Relaxed point defects in Mo2C (P-31m)

Each is one defect in a periodic cell, named by the atoms that it adds and removes. Nearby atoms may have rearranged, and its site needn't be the most stable one. Unless it was free, the lattice is the bulk crystal's, which may come from another functional.

Sb in place of one Mo atom (C24Mo47Sb), relaxed in r2SCAN:
72
Lattice="0 0 -9.5116 -5.2141 -9.031 0 -5.2141 9.031 0" pbc="T T T"
C -5.203 0 -9.466
Sb -8.7 0 -8.46
Mo -0.925 -1.529 -8.373
Mo -0.925 1.529 -8.373
Mo -3.432 -5.941 -8.279
Mo -6.081 -4.526 -8.324
Mo -3.449 -3.02 -8.311
Mo -6.064 -1.544 -8.301
Mo -3.457 0 -8.318
Mo -6.064 1.544 -8.301
Mo -3.449 3.02 -8.311
Mo -6.081 4.526 -8.324
Mo -3.432 5.941 -8.279
C -5.219 -6.048 -7.148
C -5.181 -3.027 -7.121
C -7.736 -1.591 -7.063
C -2.602 -1.501 -7.115
C -2.602 1.501 -7.115
C -7.736 1.591 -7.063
C -5.181 3.027 -7.121
C -5.219 6.048 -7.148
Mo -4.315 -4.533 -5.952
Mo -9.503 -1.493 -5.962
Mo -9.503 1.493 -5.962
Mo -4.315 4.533 -5.952
Mo -6.937 -6.024 -5.928
Mo -6.895 -3.039 -5.905
Mo -4.326 -1.517 -5.908
Mo -6.889 0 -5.927
Mo -1.753 0 -5.916
Mo -4.326 1.517 -5.908
Mo -6.895 3.039 -5.905
Mo -6.937 6.024 -5.928
C -10.407 0 -4.795
C -2.604 -4.504 -4.741
C -5.22 0 -4.748
C -2.604 4.504 -4.741
Mo -3.482 -6.023 -3.587
Mo -6.088 -4.525 -3.555
Mo -3.505 -3.024 -3.581
Mo -0.877 -1.507 -3.607
Mo -8.694 0 -3.58
Mo -3.482 0 -3.593
Mo -0.877 1.507 -3.607
Mo -3.505 3.024 -3.581
Mo -6.088 4.525 -3.555
Mo -3.482 6.023 -3.587
Mo -6.086 -1.488 -3.538
Mo -6.086 1.488 -3.538
C -5.214 -6.033 -2.382
C -5.227 -3.017 -2.363
C -7.845 -1.499 -2.362
C -2.634 -1.528 -2.415
C -7.845 1.499 -2.362
C -2.634 1.528 -2.415
C -5.227 3.017 -2.363
C -5.214 6.033 -2.382
Mo -4.383 -7.509 -1.202
Mo -4.361 -4.524 -1.172
Mo -6.972 -3.014 -1.18
Mo -1.756 -3.013 -1.2
Mo -4.372 -1.493 -1.186
Mo -6.945 0 -1.162
Mo -1.849 0 -1.236
Mo -4.372 1.493 -1.186
Mo -6.972 3.014 -1.18
Mo -1.756 3.013 -1.2
Mo -4.361 4.524 -1.172
Mo -4.383 7.509 -1.202
C -0.195 0 -0.141
C -7.81 -4.529 -0.024
C -7.81 4.529 -0.024
